Relaxed surfaces of MoSeTe (P63mc)

Miller indices refer to the conventional cell with roughly a = 3.4 Å, c = 13.4 Å. A slab's termination, or an adsorbate's site, needn't be the most stable one. Unless it was free, the lattice is the bulk crystal's, which may come from another functional.

A (10-13) slab (20 Mo, 20 Se and 20 Te atoms), relaxed in r2SCAN+rVV10 with the first 22 atoms held:
60
Lattice="6.8441 0 0 1.711 16.239 0 0 0 26.9798" pbc="T T F"
Mo 1.711 5.826 11.474
Mo 5.133 5.826 11.474
Te 3.422 7.919 11.663
Te 6.844 7.919 11.663
Se 3.422 11.793 11.837
Se 6.844 11.793 11.837
Mo 1.711 13.675 11.887
Mo 5.133 13.675 11.887
Se 1.711 3.403 12.25
Se 5.133 3.403 12.25
Te 3.422 14.687 13.729
Te 6.844 14.687 13.729
Mo 3.422 4.203 13.954
Mo 6.844 4.203 13.954
Te 1.711 6.297 14.143
Te 5.133 6.297 14.143
Se 1.711 10.171 14.317
Se 5.133 10.171 14.317
Mo 3.422 12.052 14.367
Mo 6.844 12.052 14.367
Se 3.422 1.781 14.73
Se 6.844 1.781 14.73
Te 1.437 0.166 7.336
Te 5.422 0.161 7.333
Se 1.711 6.679 7.437
Te 5.133 8.633 7.586
Mo 3.436 7.298 9.081
Mo 6.83 7.298 9.081
Te 1.711 9.447 9.245
Se 1.711 13.181 9.348
Se 5.134 13.264 9.353
Mo 3.34 15.044 9.504
Mo 6.928 15.044 9.504
Se 3.434 4.932 9.802
Se 6.832 4.931 9.802
Te 3.422 0.071 11.09
Te 6.845 0.123 11.147
Te 1.71 12.965 16.278
Te 5.133 13.006 16.261
Mo 1.711 2.509 16.45
Mo 5.133 2.518 16.488
Se 6.826 8.437 16.55
Se 3.439 8.438 16.55
Te 3.394 4.611 16.657
Te 6.872 4.611 16.657
Se 5.134 0.021 16.819
Mo 5.133 10.364 16.821
Mo 1.71 10.325 16.861
Se 1.71 0.043 17.245
Mo 3.716 0.891 18.649
Mo 6.55 0.891 18.65
Mo 3.797 8.6 18.909
Mo 6.468 8.599 18.909
Te 3.437 11.174 18.874
Te 6.828 11.174 18.875
Te 5.133 3.087 19.151
Te 1.711 2.669 19.254
Se 1.711 7.711 19.89
Se 6.843 15.936 20.243
Se 5.133 7.111 20.287

A (10-13) slab (20 Mo, 20 Se and 20 Te atoms), relaxed in r2SCAN+rVV10 with the first 22 atoms held:
60
Lattice="6.8441 0 0 1.711 16.239 0 0 0 26.9798" pbc="T T F"
Mo 1.711 5.826 11.474
Mo 5.133 5.826 11.474
Te 3.422 7.919 11.663
Te 6.844 7.919 11.663
Se 3.422 11.793 11.837
Se 6.844 11.793 11.837
Mo 1.711 13.675 11.887
Mo 5.133 13.675 11.887
Se 1.711 3.403 12.25
Se 5.133 3.403 12.25
Te 3.422 14.687 13.729
Te 6.844 14.687 13.729
Mo 3.422 4.203 13.954
Mo 6.844 4.203 13.954
Te 1.711 6.297 14.143
Te 5.133 6.297 14.143
Se 1.711 10.171 14.317
Se 5.133 10.171 14.317
Mo 3.422 12.052 14.367
Mo 6.844 12.052 14.367
Se 3.422 1.781 14.73
Se 6.844 1.781 14.73
Te 1.438 0.169 7.342
Te 5.424 0.163 7.338
Se 1.713 6.689 7.442
Te 5.135 8.686 7.622
Mo 3.443 7.308 9.081
Mo 6.826 7.308 9.081
Te 1.712 9.455 9.202
Se 1.712 13.181 9.35
Se 5.136 13.266 9.351
Mo 3.341 15.043 9.511
Mo 6.929 15.045 9.51
Se 3.433 4.937 9.8
Se 6.833 4.937 9.8
Te 3.423 0.075 11.094
Te 6.847 0.125 11.154
Te 1.71 12.972 16.274
Te 5.133 13.013 16.256
Mo 1.711 2.504 16.45
Mo 5.133 2.517 16.483
Se 3.436 8.443 16.563
Se 6.83 8.442 16.563
Te 3.394 4.608 16.658
Te 6.873 4.608 16.658
Se 5.134 0.024 16.816
Mo 5.134 10.373 16.822
Mo 1.71 10.335 16.863
Se 1.711 0.038 17.234
Mo 3.713 0.866 18.653
Mo 6.553 0.866 18.654
Mo 3.795 8.63 18.917
Mo 6.472 8.63 18.916
Te 3.44 11.205 18.871
Te 6.825 11.205 18.872
Te 5.133 3.059 19.148
Te 1.711 2.65 19.248
Se 1.712 7.871 20.005
Se 5.134 7.084 20.229
Se 6.844 15.905 20.245
